Relaxed structures: P42/mnm IrO2(100) on P-4m2 CdZnTe2(112) [zincblende (110)]

4 cells of IrO2(100) on 1 of CdZnTe2(112), with [001] along [1-10]; the film is strained by +0.0% and −0.8% in the plane and +0.6% along its normal. The learned potential PET-MAD placed the film on the substrate, for up to three pairs of terminations. DFT then relaxed up to 6 Å on each side of the interface, with the rest of the substrate held and the rest of the film rigid, and the same atoms of each slab alone.

The interface (10 Cd, 24 Ir, 48 O, 20 Te and 10 Zn atoms), relaxed in r2SCAN+rVV10:
112
Lattice="6.2657 0 0 0 8.9427 0 0 0 50.4" pbc="T T F"
Te 1.535 8.486 7.613
Te 1.324 4.248 7.777
Cd 2.679 1.925 8.427
Zn 2.688 6.335 8.465
Cd 0.087 8.62 10.019
Zn 0.023 4.149 10.058
Te 4.729 6.304 10.058
Te 4.747 1.997 10.255
Te 1.564 4.096 12.242
Zn 3.133 1.951 12.356
Cd 3.133 6.423 12.356
Te 1.566 8.753 12.449
Te 4.699 1.897 14.499
Cd 0 4.228 14.591
Zn 0 8.699 14.591
Te 4.699 6.558 14.684
Te 1.566 8.645 16.734
Cd 3.133 2.033 16.827
Zn 3.133 6.504 16.827
Te 1.566 4.362 16.919
Te 4.699 6.45 18.969
Zn 0 4.309 19.062
Cd 0 8.78 19.062
Te 4.699 2.167 19.155
Te 1.566 4.255 21.204
Zn 3.133 2.114 21.297
Cd 3.133 6.585 21.297
Te 1.566 8.915 21.39
Te 4.673 2.071 23.475
Cd 6.263 4.388 23.52
Zn 6.195 8.855 23.466
Te 4.676 6.691 23.666
Te 1.619 8.713 25.501
Cd 3.097 2.079 25.846
Te 1.584 4.449 25.836
Zn 3.108 6.556 25.856
Cd 6.194 0.187 27.565
Zn 6.134 4.676 27.754
Te 4.638 6.841 27.97
Te 4.705 2.498 28.073
O 2.968 0.415 29.604
O 2.958 4.871 29.614
O 6.222 0.217 29.75
O 6.231 4.717 29.692
Ir 4.598 1.226 30.405
Ir 4.584 5.698 30.393
Ir 1.494 1.154 30.569
Ir 1.492 5.632 30.565
O 6.18 2.101 31.291
O 3.051 2.154 31.272
O 3.046 6.623 31.277
O 6.17 6.576 31.276
O 4.597 4.359 31.916
O 4.59 8.825 31.923
O 1.457 4.341 31.958
O 1.459 8.813 31.969
Ir 3.046 3.431 32.728
Ir 6.15 3.419 32.716
Ir 3.044 7.899 32.735
Ir 6.147 7.886 32.715
O 1.465 2.523 33.559
O 4.596 2.535 33.568
O 1.461 6.991 33.558
O 4.595 7.003 33.568
O 6.157 0.292 34.149
O 6.157 4.766 34.148
O 3.027 0.294 34.158
O 3.027 4.765 34.157
Ir 1.459 1.184 34.985
Ir 4.593 1.185 34.987
Ir 1.459 5.655 34.985
Ir 4.593 5.656 34.987
O 3.025 2.082 35.811
O 6.158 2.082 35.811
O 3.025 6.553 35.811
O 6.158 6.553 35.811
O 1.46 4.317 36.411
O 4.593 4.317 36.411
O 1.46 8.788 36.411
O 4.593 8.788 36.411
Ir 3.026 3.414 37.236
Ir 6.159 3.414 37.236
Ir 3.026 7.886 37.236
Ir 6.159 7.886 37.236
O 1.459 2.526 38.089
O 4.592 2.526 38.089
O 1.459 6.997 38.089
O 4.592 6.997 38.089
O 3.024 0.293 38.654
O 6.157 0.293 38.654
O 3.024 4.764 38.654
O 6.157 4.764 38.654
Ir 1.458 1.184 39.506
Ir 4.591 1.184 39.506
Ir 1.458 5.655 39.506
Ir 4.591 5.655 39.506
O 3.024 2.082 40.348
O 6.157 2.082 40.348
O 3.024 6.553 40.348
O 6.157 6.553 40.348
O 1.455 4.321 40.919
O 4.587 4.321 40.919
O 1.455 8.792 40.919
O 4.587 8.792 40.919
Ir 3.021 3.384 41.758
Ir 6.154 3.384 41.758
Ir 3.021 7.855 41.758
Ir 6.154 7.855 41.758
O 1.455 2.841 42.764
O 4.588 2.841 42.764
O 1.455 7.312 42.764
O 4.588 7.312 42.764

The strained slab of P42/mnm IrO2(100) alone (24 Ir and 48 O atoms), relaxed in r2SCAN+rVV10:
72
Lattice="6.2657 0 0 0 8.9427 0 0 0 26.88" pbc="T T F"
O 3.029 0.44 6.902
O 6.162 0.44 6.901
O 3.029 4.911 6.901
O 6.162 4.912 6.902
Ir 1.462 1.153 7.806
Ir 4.595 1.154 7.806
Ir 1.463 5.625 7.806
Ir 4.595 5.625 7.806
O 3.029 2.123 8.6
O 6.162 2.123 8.6
O 3.029 6.595 8.6
O 6.162 6.595 8.6
O 1.463 4.378 9.283
O 4.596 4.378 9.284
O 1.462 8.849 9.283
O 4.595 8.849 9.284
Ir 3.029 3.417 10.051
Ir 6.162 3.417 10.051
Ir 3.029 7.888 10.051
Ir 6.162 7.888 10.051
O 1.463 2.518 10.889
O 4.595 2.518 10.889
O 1.463 6.99 10.889
O 4.595 6.99 10.889
O 3.029 0.292 11.488
O 6.162 0.292 11.488
O 3.029 4.763 11.488
O 6.162 4.763 11.488
Ir 1.463 1.185 12.318
Ir 4.596 1.185 12.318
Ir 1.463 5.656 12.318
Ir 4.596 5.656 12.318
O 3.029 2.082 13.143
O 6.162 2.082 13.143
O 3.029 6.553 13.143
O 6.162 6.553 13.143
O 1.464 4.317 13.742
O 4.597 4.317 13.742
O 1.464 8.788 13.742
O 4.597 8.788 13.742
Ir 3.03 3.415 14.567
Ir 6.163 3.415 14.567
Ir 3.03 7.886 14.567
Ir 6.163 7.886 14.567
O 1.463 2.526 15.42
O 4.596 2.526 15.42
O 1.463 6.997 15.42
O 4.596 6.997 15.42
O 3.028 0.293 15.985
O 6.161 0.293 15.985
O 3.028 4.764 15.985
O 6.161 4.764 15.985
Ir 1.462 1.184 16.837
Ir 4.595 1.184 16.837
Ir 1.462 5.655 16.837
Ir 4.595 5.655 16.837
O 3.028 2.082 17.679
O 6.161 2.082 17.679
O 3.028 6.553 17.679
O 6.161 6.553 17.679
O 1.458 4.321 18.25
O 4.591 4.321 18.25
O 1.458 8.792 18.25
O 4.591 8.792 18.25
Ir 3.025 3.384 19.089
Ir 6.158 3.384 19.089
Ir 3.025 7.855 19.089
Ir 6.158 7.855 19.089
O 1.459 2.841 20.096
O 4.592 2.841 20.096
O 1.459 7.312 20.096
O 4.592 7.312 20.096
